Relaxed surfaces of CsNdSe2 (R-3m)

Miller indices refer to the conventional cell with roughly a = 4.3 Å, c = 25.2 Å. A slab's termination, or an adsorbate's site, needn't be the most stable one. Unless it was free, the lattice is the bulk crystal's, which may come from another functional.

A (10-14) slab (5 Cs, 5 Nd and 10 Se atoms), relaxed in r2SCAN+rVV10:
20
Lattice="4.3503 0 0 0 9.7386 0 0 0 29.7862" pbc="T T F"
Cs 2.175 3.829 8.162
Se 0 6.76 8.227
Se 0 0.971 8.664
Nd 2.175 8.639 8.684
Se 2.175 8.725 11.516
Nd 0 1.055 11.634
Cs 0 5.844 11.681
Se 2.175 3.043 11.88
Se 0 0.915 14.616
Nd 2.175 2.926 14.893
Cs 2.175 7.795 14.893
Se 0 4.937 15.17
Se 2.175 2.809 17.906
Cs 0 0.008 18.105
Nd 0 4.797 18.152
Se 2.175 6.865 18.27
Se 0 4.881 21.123
Nd 2.175 6.951 21.102
Cs 2.175 2.023 21.624
Se 0 8.831 21.56

A (0001) slab (4 Cs, 4 Nd and 8 Se atoms), relaxed in r2SCAN+rVV10:
16
Lattice="4.3503 0 0 0 7.5349 0 0 0 33.0661" pbc="T T F"
Cs 0 0.018 8.529
Se 2.175 6.287 10.74
Se 0 2.503 10.763
Nd 0 4.997 12.341
Nd 2.175 1.276 12.375
Se 2.175 3.786 13.961
Se 0 7.511 13.965
Cs 0 2.508 16.536
Cs 2.175 6.282 16.53
Se 2.175 1.279 19.101
Se 0 5.005 19.105
Nd 2.175 3.793 20.725
Nd 0 7.515 20.691
Se 0 2.503 22.326
Se 2.175 6.288 22.304
Cs 2.175 1.238 24.537

A (10-17) slab (12 Cs, 12 Nd and 24 Se atoms), relaxed in r2SCAN+rVV10:
48
Lattice="8.7005 0 0 -2.1751 12.1195 0 0 0 31.941" pbc="T T F"
Cs 6.526 11.667 8.117
Se -0.016 9.307 9.218
Se 4.367 9.305 9.218
Se 0.011 5.398 9.809
Se 4.34 5.423 9.822
Nd 6.529 7.342 9.808
Nd 2.173 7.373 9.75
Cs 2.22 2.731 10.696
Cs 6.479 2.724 10.68
Se 0 0.093 11.696
Se 4.35 0.086 11.775
Nd 0.014 10.224 12.031
Nd 4.336 10.222 12.029
Se 2.174 8.187 12.464
Se 6.527 8.195 12.507
Cs 0.006 5.451 13.419
Cs 4.344 5.462 13.43
Se 2.177 2.795 14.379
Se 6.523 2.794 14.355
Nd -0.002 0.788 14.651
Nd 4.352 0.774 14.664
Se -0.011 10.887 14.94
Se 4.361 10.885 14.939
Cs 2.172 8.195 15.957
Cs 6.528 8.201 15.984
Se 0.011 5.508 17.001
Se 4.339 5.511 17.002
Nd 2.177 3.489 17.29
Nd 6.524 3.502 17.277
Se -0.002 1.481 17.561
Se 4.352 1.482 17.586
Cs -0.006 10.945 18.522
Cs 4.356 10.934 18.51
Se 2.174 8.201 19.434
Se 6.527 8.209 19.477
Nd -0.014 6.172 19.909
Nd 4.364 6.174 19.912
Se 2.175 4.184 20.245
Se 6.526 4.19 20.166
Cs -0.044 1.546 21.244
Cs 4.397 1.552 21.261
Nd 2.172 9.054 22.133
Se -0.011 10.998 22.132
Se 4.361 10.973 22.119
Nd 6.528 9.022 22.191
Se 0.016 7.089 22.723
Se 4.333 7.091 22.723
Cs 2.175 4.729 23.824

A (10-11) slab (8 Cs, 8 Nd and 16 Se atoms), relaxed in r2SCAN+rVV10:
32
Lattice="8.7129 0 0 2.172 8.425 0 0 0 31.2819" pbc="T T F"
Cs 2.487 8.36 7.938
Se 3.275 1.371 9.025
Se 4.352 5.65 9.033
Nd 5.203 3.163 10.204
Nd 6.335 7.341 10.243
Se 6.598 0.565 10.961
Se 7.604 4.756 11.042
Cs 1.028 2.039 11.766
Cs 2.075 6.142 11.762
Se 4.221 3.393 12.857
Se 5.304 7.629 12.868
Nd 5.489 0.832 13.773
Nd 6.547 5.049 13.787
Se 7.697 2.51 14.796
Se 8.796 6.715 14.767
Cs 2.173 3.927 15.643
Cs 3.257 8.15 15.639
Se 4.274 1.142 16.486
Se 5.347 5.362 16.515
Nd 6.482 2.82 17.508
Nd 7.596 7.028 17.495
Se 7.75 0.26 18.425
Se 8.839 4.448 18.414
Cs 2.23 1.614 19.516
Cs 3.355 5.935 19.52
Se 6.539 7.321 20.24
Se 5.373 3.088 20.321
Nd 7.808 4.736 21.039
Nd 6.768 0.489 21.078
Se 9.791 6.427 22.249
Se 8.696 2.282 22.256
Cs 2.943 3.717 23.344
